Relaxed structures from a DFT study of Mg on Ga's site at the perfect screw dislocation in GaAs (F-43m)

They can include metastable forms and reference structures, such as a clean host or a free molecule. Learned potentials proposed many of the starting structures, and made any amorphous part.

The defect in the dipole's cell (As288Ga287Mg, charge +1), relaxed in r2SCAN:
576
Lattice="21.2493 -19.6576 2.0034 20.655 19.6576 -2.0062 0 0 16.0337" pbc="T T T"
Ga 30.108 10.242 -0.973
As 13.843 9.345 -0.752
As 27.779 9.467 -0.754
Ga 13.837 6.891 -0.677
As 25.462 6.198 -0.564
Ga 16.156 10.179 -0.6
Ga 23.122 10.265 -0.569
As 16.155 12.633 -0.566
Ga 25.432 13.56 -0.595
As 18.51 6.124 -0.506
Ga 20.817 6.97 -0.489
As 20.811 9.422 -0.531
As 23.116 12.72 -0.509
Ga 18.463 13.478 -0.475
Ga 18.535 3.674 -0.36
As 18.439 15.931 -0.33
Ga 20.739 16.785 -0.297
Ga 40.715 0.396 0.027
As 20.662 19.233 -0.033
Ga 5.792 0.482 0.114
As 25.707 -3.658 0.401
Ga 14.124 -2.953 0.385
As 5.689 2.921 0.388
Ga 28.036 -2.86 0.49
Ga 35.951 3.639 0.462
Ga 8.004 3.693 0.623
As 11.856 -3.88 0.695
As 33.63 2.838 0.691
As 8.01 6.159 0.737
As 30.406 -6.941 0.842
Ga 11.814 -6.294 0.774
Ga 31.299 6.959 0.902
As 10.337 9.399 0.983
As 31.29 9.415 0.98
As 9.461 -6.963 1.119
Ga 10.33 6.936 1.064
Ga 32.707 -6.099 1.173
As 32.685 -3.587 1.233
As 28.957 6.213 1.205
Ga 12.663 10.185 1.197
As 12.727 2.783 1.331
Ga 28.888 3.777 1.262
Ga 26.615 10.285 1.289
As 15.018 6.09 1.371
As 17.326 9.377 1.42
As 24.296 9.459 1.42
As 26.618 12.744 1.362
Ga 14.985 13.453 1.422
Ga 7.044 -2.766 1.528
Ga 15.029 3.633 1.52
As 21.986 6.16 1.524
Ga 17.331 6.922 1.474
Ga 24.293 7.006 1.45
Ga 19.636 10.219 1.473
As 19.628 12.672 1.521
Ga 21.937 13.516 1.52
As 4.743 -3.64 1.583
Ga 35.039 -2.859 1.589
As 26.612 2.943 1.582
As 10.715 -0.568 1.662
As 19.707 2.85 1.681
Ga 22.002 3.709 1.665
As 21.904 15.967 1.676
As 34.891 -0.429 1.94
Ga 12.948 0.369 1.92
Ga 26.63 0.522 1.938
As 17.502 -0.453 2.026
As 24.382 -0.395 2.002
Ga 2.284 0.437 2.003
Ga 19.791 0.405 1.973
Ga 37.205 0.367 2.038
As 6.963 -0.333 2.096
As 20.003 -16.81 2.298
Ga 22.306 -15.958 2.311
As 22.206 -3.687 2.298
Ga 17.571 -2.904 2.279
Ga 24.509 -2.843 2.342
As 22.283 -13.503 2.448
As 19.927 -6.983 2.447
As 15.271 -3.751 2.406
As 37.169 2.819 2.393
Ga 4.534 3.727 2.41
Ga 17.636 -12.73 2.495
Ga 24.595 -12.668 2.521
As 17.626 -10.274 2.546
Ga 19.94 -9.44 2.497
Ga 15.282 -6.204 2.541
Ga 22.237 -6.144 2.453
As 15.32 -13.558 2.596
As 24.593 -10.208 2.552
As 26.908 -6.911 2.616
As 29.253 -3.633 2.643
Ga 10.614 -2.913 2.614
Ga 26.906 -9.371 2.685
As 9.177 3.011 2.725
Ga 12.969 -9.474 2.76
As 12.97 -7.026 2.775
Ga 29.241 -6.119 2.796
Ga 32.535 3.712 2.753
As 32.468 6.154 2.865
Ga 30.113 10.252 3.038
Ga 9.08 0.606 3.07
As 11.523 6.106 3.136
As 33.916 -7.013 3.171
Ga 8.291 -6.096 3.188
As 30.151 3.029 3.216
Ga 11.524 3.638 3.231
Ga 31.556 -2.935 3.339
Ga 13.84 6.918 3.329
Ga 27.78 7.005 3.257
As 13.832 9.38 3.252
As 27.786 9.46 3.26
As 8.317 -3.628 3.362
Ga 16.154 10.186 3.405
Ga 23.119 10.257 3.44
As 16.15 12.64 3.436
Ga 25.428 13.551 3.406
As 18.502 6.11 3.501
As 25.461 6.2 3.451
Ga 20.81 6.96 3.52
As 20.807 9.414 3.475
As 23.115 12.71 3.496
Ga 18.46 13.483 3.531
As 36.224 -3.754 3.552
Ga 3.548 -2.834 3.646
As 16.216 2.809 3.585
Ga 18.524 3.657 3.649
Ga 25.453 3.756 3.597
Ga 38.526 -2.901 3.692
As 23.167 2.89 3.691
As 18.435 15.937 3.677
Ga 20.736 16.791 3.714
Ga 29.867 0.759 3.871
As 3.392 -0.395 3.988
As 20.956 -0.425 3.999
As 27.779 -0.384 4
As 38.477 -0.449 3.956
Ga 16.264 0.372 3.97
Ga 23.227 0.444 3.97
Ga 40.763 0.404 4.006
As 20.656 19.239 3.993
As 13.939 -0.483 4.071
Ga 5.658 0.437 4.075
Ga 33.967 0.403 4.078
As 23.48 -16.773 4.29
Ga 18.824 -15.996 4.333
As 18.737 -3.726 4.298
Ga 21.034 -2.874 4.27
Ga 18.763 -6.18 4.445
As 25.684 -3.652 4.417
Ga 14.08 -2.927 4.392
As 5.711 2.905 4.397
As 18.804 -13.539 4.477
As 25.762 -13.477 4.532
Ga 21.116 -12.699 4.462
As 21.106 -10.242 4.503
Ga 23.42 -9.407 4.541
As 16.454 -7.017 4.532
As 23.408 -6.947 4.484
Ga 28.002 -2.852 4.531
As 31.74 -0.6 4.481
Ga 36.006 3.646 4.461
Ga 14.156 -12.746 4.648
Ga 16.463 -9.47 4.568
Ga 25.722 -6.117 4.578
Ga 28.075 -12.662 4.703
As 14.148 -10.298 4.717
As 28.077 -10.208 4.711
As 11.746 -3.662 4.681
As 33.691 2.808 4.657
Ga 7.998 3.828 4.683
Ga 11.761 -6.145 4.775
As 7.988 6.25 4.761
Ga 30.404 -9.436 4.938
As 30.415 -6.977 4.858
Ga 31.287 6.97 4.925
As 10.341 9.404 4.994
As 31.285 9.421 4.995
As 9.452 -6.944 5.136
Ga 10.334 6.946 5.071
Ga 32.77 -6.304 5.181
As 28.96 6.185 5.231
Ga 12.669 10.17 5.241
As 32.818 -3.88 5.258
Ga 26.604 10.288 5.291
As 12.72 2.732 5.369
Ga 28.923 3.735 5.354
As 15.01 6.072 5.374
As 17.325 9.368 5.421
As 24.289 9.456 5.43
As 26.602 12.739 5.371
Ga 14.992 13.436 5.439
Ga 7.064 -2.809 5.501
Ga 15.025 3.608 5.535
As 21.982 6.159 5.533
Ga 17.325 6.912 5.48
Ga 24.287 7.004 5.465
Ga 19.636 10.216 5.478
As 19.633 12.672 5.524
Ga 21.944 13.52 5.524
As 4.75 -3.656 5.582
Ga 35.098 -2.947 5.576
As 26.619 2.924 5.602
Ga 9.044 0.553 5.674
As 19.703 2.851 5.689
Ga 21.999 3.708 5.677
As 21.918 15.974 5.677
As 17.5 -0.46 5.975
As 35.159 -0.498 5.96
As 6.836 -0.39 6.026
As 24.363 -0.396 6.017
Ga 2.291 0.438 6.049
Ga 19.779 0.403 5.952
Ga 37.405 0.381 6.023
Ga 26.623 0.489 5.969
Ga 12.852 0.328 6.135
As 20.01 -16.807 6.298
Ga 22.312 -15.961 6.313
As 22.196 -3.691 6.314
Ga 17.561 -2.908 6.274
As 15.263 -3.759 6.388
Ga 24.494 -2.84 6.364
As 37.204 2.814 6.397
Ga 4.533 3.725 6.392
As 22.288 -13.506 6.455
Ga 17.638 -12.729 6.506
Ga 24.598 -12.67 6.531
Ga 19.938 -9.44 6.508
As 19.924 -6.984 6.461
Ga 15.279 -6.211 6.538
Ga 22.233 -6.147 6.466
As 15.322 -13.558 6.617
As 17.625 -10.274 6.56
As 24.588 -10.215 6.56
As 26.897 -6.943 6.619
As 29.232 -3.687 6.632
Ga 12.964 -9.473 6.738
Ga 26.906 -9.402 6.688
As 12.96 -7.021 6.723
As 9.17 2.865 6.657
Ga 29.221 -6.15 6.796
Ga 10.612 -3.015 6.828
Ga 32.449 3.648 6.784
As 32.463 6.111 6.857
As 31.69 -0.642 7.011
As 10.699 -0.59 7.085
As 11.508 6.096 7.14
Ga 30.105 10.247 7.052
As 33.924 -7.036 7.247
Ga 8.269 -6.105 7.209
Ga 31.583 -3.074 7.172
Ga 11.479 3.635 7.207
Ga 27.762 7.028 7.25
As 30.127 2.864 7.296
Ga 13.838 6.883 7.338
As 13.844 9.335 7.264
As 27.775 9.472 7.257
As 8.274 -3.65 7.403
Ga 16.16 10.165 7.412
Ga 23.119 10.268 7.448
As 16.163 12.616 7.44
Ga 25.43 13.562 7.419
As 18.507 6.124 7.512
As 25.458 6.19 7.458
Ga 20.814 6.969 7.529
As 20.808 9.423 7.486
As 23.114 12.722 7.509
Ga 18.468 13.472 7.539
As 36.234 -3.769 7.584
Ga 3.566 -2.825 7.647
As 16.238 2.817 7.602
Ga 25.464 3.741 7.617
Ga 38.533 -2.911 7.711
As 23.166 2.89 7.702
Ga 18.533 3.673 7.659
As 18.45 15.924 7.686
Ga 20.748 16.782 7.718
Ga 33.853 0.332 7.882
As 38.484 -0.464 8.011
As 3.495 -0.382 8.004
As 20.914 -0.422 8.009
As 27.768 -0.404 7.986
Ga 16.428 0.382 7.974
Ga 23.195 0.443 7.978
Ga 40.759 0.402 8.038
As 20.677 19.23 7.986
As 14.189 -0.504 8.059
Ga 5.796 0.482 8.13
As 23.477 -16.77 8.302
Ga 18.848 -15.988 8.342
As 18.718 -3.722 8.305
Ga 21.016 -2.871 8.278
Ga 29.973 0.56 8.299
As 25.687 -3.67 8.417
Ga 14.124 -2.953 8.403
As 5.688 2.92 8.406
As 18.812 -13.537 8.485
As 25.764 -13.477 8.544
Ga 21.122 -12.699 8.468
As 21.108 -10.245 8.511
Ga 23.419 -9.411 8.55
As 16.439 -7.014 8.542
As 23.406 -6.955 8.492
Ga 18.75 -6.178 8.454
Ga 27.995 -2.829 8.508
Ga 35.992 3.611 8.455
Ga 16.45 -9.47 8.578
Ga 25.719 -6.127 8.581
As 33.677 2.736 8.628
Ga 8.003 3.689 8.641
Ga 14.138 -12.742 8.659
Ga 28.071 -12.643 8.748
As 14.126 -10.28 8.725
As 28.076 -10.194 8.737
As 11.856 -3.879 8.713
Ga 11.813 -6.293 8.793
As 8.009 6.154 8.755
As 30.409 -6.969 8.864
Ga 31.292 6.962 8.922
Ga 30.409 -9.432 8.952
As 10.336 9.387 9.003
As 31.293 9.418 9
As 9.46 -6.96 9.14
Ga 10.329 6.928 9.083
Ga 32.729 -6.197 9.205
As 28.943 6.255 9.219
Ga 12.668 10.154 9.225
As 32.737 -3.724 9.279
As 12.726 2.784 9.35
Ga 28.951 3.833 9.283
Ga 26.608 10.296 9.299
As 15.016 6.091 9.392
As 17.323 9.378 9.441
As 24.292 9.463 9.436
As 26.616 12.752 9.376
Ga 14.994 13.417 9.429
Ga 7.042 -2.765 9.545
Ga 15.028 3.634 9.539
As 21.983 6.161 9.542
Ga 17.329 6.923 9.493
Ga 24.29 7.011 9.466
Ga 19.634 10.219 9.491
As 19.626 12.672 9.542
Ga 21.934 13.517 9.538
As 4.742 -3.638 9.6
Ga 35.064 -2.948 9.581
As 26.664 2.909 9.596
As 10.715 -0.566 9.678
As 19.703 2.852 9.701
Ga 21.999 3.709 9.685
As 21.901 15.968 9.698
As 34.958 -0.501 9.89
Ga 12.948 0.37 9.938
Ga 26.613 0.444 9.944
As 17.497 -0.453 10.049
As 24.346 -0.398 10.017
Ga 2.295 0.437 10.022
Ga 19.783 0.407 10.001
Ga 37.27 0.369 10.014
As 6.961 -0.332 10.115
As 20.016 -16.808 10.313
Ga 22.317 -15.955 10.328
As 22.192 -3.695 10.313
Ga 17.569 -2.904 10.299
As 15.27 -3.751 10.425
Ga 24.488 -2.841 10.354
As 37.18 2.809 10.407
Ga 4.533 3.726 10.429
As 22.286 -13.502 10.466
Ga 17.632 -12.744 10.512
Ga 24.596 -12.669 10.539
Ga 19.934 -9.447 10.514
As 19.921 -6.99 10.464
Ga 22.229 -6.15 10.469
As 15.314 -13.583 10.612
As 17.621 -10.286 10.563
As 24.591 -10.211 10.569
As 26.905 -6.92 10.627
Ga 15.282 -6.204 10.56
As 29.258 -3.647 10.625
Ga 10.614 -2.91 10.632
Ga 26.903 -9.376 10.701
As 9.176 3.011 10.743
Ga 12.97 -9.472 10.779
As 12.971 -7.024 10.793
Ga 29.232 -6.12 10.803
Ga 32.494 3.645 10.768
Ga 30.028 0.619 10.855
As 32.484 6.11 10.852
Ga 30.113 10.264 11.05
Ga 9.078 0.606 11.088
As 33.926 -7.057 11.211
Ga 8.289 -6.089 11.205
As 30.136 3.019 11.236
As 11.523 6.105 11.157
Ga 31.58 -2.982 11.3
Ga 11.523 3.638 11.25
Ga 27.765 7.045 11.258
As 13.832 9.376 11.286
As 27.78 9.489 11.272
As 8.317 -3.622 11.38
Ga 13.84 6.915 11.355
Ga 16.152 10.189 11.429
Ga 25.427 13.55 11.425
As 18.501 6.114 11.521
As 25.462 6.199 11.459
Ga 20.809 6.963 11.537
As 20.806 9.416 11.494
Ga 23.118 10.26 11.457
As 16.144 12.643 11.465
As 23.113 12.712 11.515
As 36.246 -3.798 11.553
As 16.215 2.811 11.604
Ga 25.471 3.747 11.568
Ga 18.455 13.484 11.553
Ga 38.534 -2.911 11.706
Ga 3.546 -2.834 11.666
As 23.177 2.894 11.704
Ga 18.522 3.66 11.668
As 18.424 15.938 11.706
Ga 20.726 16.791 11.736
As 27.942 -0.331 11.929
As 38.479 -0.46 11.965
As 3.39 -0.396 12.012
As 20.96 -0.423 12.024
Ga 33.996 0.334 12.024
Ga 16.263 0.374 11.992
Ga 23.231 0.448 11.988
Ga 40.763 0.398 12.018
As 20.637 19.238 12.018
As 31.745 -0.609 12.078
As 13.938 -0.481 12.091
Ga 5.656 0.438 12.096
As 23.48 -16.774 12.311
Ga 18.835 -16.001 12.349
As 18.739 -3.726 12.317
Ga 21.037 -2.873 12.289
As 25.692 -3.646 12.411
Ga 14.081 -2.924 12.41
As 5.71 2.905 12.416
As 18.804 -13.544 12.495
As 25.76 -13.479 12.55
Ga 21.116 -12.701 12.479
As 21.105 -10.243 12.52
As 16.455 -7.02 12.549
As 23.409 -6.946 12.497
Ga 18.763 -6.181 12.463
Ga 27.992 -2.782 12.466
Ga 36.006 3.628 12.483
Ga 16.462 -9.474 12.585
Ga 23.419 -9.406 12.556
Ga 25.723 -6.11 12.585
Ga 14.156 -12.757 12.662
Ga 28.074 -12.664 12.72
As 14.15 -10.306 12.731
As 28.073 -10.212 12.727
As 11.747 -3.657 12.698
As 33.706 2.758 12.652
Ga 7.997 3.83 12.702
Ga 11.762 -6.14 12.791
As 7.988 6.252 12.778
As 30.406 -6.983 12.868
Ga 31.293 6.973 12.905
Ga 30.399 -9.438 12.953
As 10.338 9.412 13.012
As 31.291 9.425 12.996
Ga 10.333 6.952 13.09
As 9.452 -6.935 13.151
Ga 32.757 -6.31 13.2
As 28.953 6.237 13.22
As 32.808 -3.897 13.251
Ga 28.919 3.805 13.262
Ga 12.662 10.189 13.267
Ga 26.604 10.29 13.313
As 12.72 2.733 13.388
As 15.012 6.073 13.396
As 17.324 9.374 13.445
As 24.291 9.456 13.445
As 26.603 12.741 13.391
Ga 7.062 -2.808 13.52
As 21.984 6.161 13.549
Ga 17.325 6.917 13.5
Ga 24.29 7.004 13.47
Ga 19.636 10.22 13.497
As 19.63 12.675 13.544
Ga 14.98 13.456 13.468
Ga 21.941 13.521 13.543
As 4.749 -3.656 13.602
Ga 35.103 -2.991 13.553
As 26.638 2.944 13.591
Ga 15.025 3.609 13.555
Ga 9.043 0.554 13.693
As 19.705 2.852 13.704
Ga 22.001 3.71 13.682
As 21.913 15.975 13.697
As 35.135 -0.597 13.906
Ga 26.702 0.5 13.87
As 17.505 -0.459 13.995
As 6.835 -0.389 14.045
As 24.427 -0.387 14.015
Ga 37.349 0.336 14.022
Ga 19.785 0.405 13.974
Ga 2.277 0.436 14.071
Ga 12.851 0.329 14.153
As 20.002 -16.814 14.323
Ga 22.305 -15.965 14.334
As 22.214 -3.683 14.329
Ga 17.565 -2.906 14.292
As 15.267 -3.757 14.405
Ga 24.52 -2.835 14.366
As 37.169 2.786 14.431
Ga 4.53 3.726 14.41
As 22.285 -13.51 14.473
Ga 17.636 -12.734 14.525
Ga 24.595 -12.672 14.548
Ga 19.94 -9.439 14.526
As 19.93 -6.982 14.478
Ga 22.241 -6.141 14.481
As 31.619 -0.617 14.544
As 15.322 -13.569 14.631
As 17.627 -10.277 14.577
As 24.584 -10.218 14.576
As 26.888 -6.947 14.629
Ga 15.282 -6.209 14.553
As 29.193 -3.696 14.596
Ga 12.968 -9.469 14.748
Ga 26.901 -9.404 14.703
As 12.964 -7.018 14.738
As 9.171 2.867 14.675
Ga 29.206 -6.151 14.802
Ga 10.612 -3.014 14.845
Ga 32.524 3.683 14.786
As 32.463 6.139 14.848
Ga 31.506 -3.009 15.083
As 10.698 -0.59 15.104
Ga 8.269 -6.103 15.226
Ga 29.748 0.658 15.24
As 30.118 3.018 15.237
Ga 11.479 3.638 15.224
As 11.508 6.1 15.157
As 33.91 -7.012 15.275
Ga 27.773 7.022 15.268
As 8.274 -3.648 15.42
As 36.199 -3.752 15.619
As 16.24 2.816 15.619
Ga 25.453 3.751 15.588
Ga 38.502 -2.905 15.736
Ga 3.562 -2.826 15.666
As 23.166 2.891 15.71
Mg 33.739 0.406 15.828
As 38.43 -0.46 16.043
As 3.49 -0.383 16.022
As 20.946 -0.418 16.021
As 27.785 -0.407 16.042
Ga 16.427 0.381 15.991
Ga 23.239 0.445 15.98
As 14.189 -0.504 16.076
As 23.473 -16.771 16.321
As 18.729 -3.717 16.321
Ga 21.031 -2.867 16.292
Ga 18.816 -16.005 16.366
As 18.805 -13.546 16.503
Ga 21.116 -12.704 16.485
As 21.108 -10.246 16.528
As 23.412 -6.949 16.509
Ga 18.757 -6.173 16.47
As 25.765 -13.475 16.561
Ga 16.454 -9.465 16.593
Ga 23.421 -9.408 16.567
As 16.445 -7.009 16.558
Ga 25.727 -6.122 16.597
Ga 14.146 -12.732 16.671
As 14.13 -10.272 16.737
Ga 28.072 -12.636 16.765
As 28.078 -10.184 16.753
Ga 30.411 -9.413 16.968
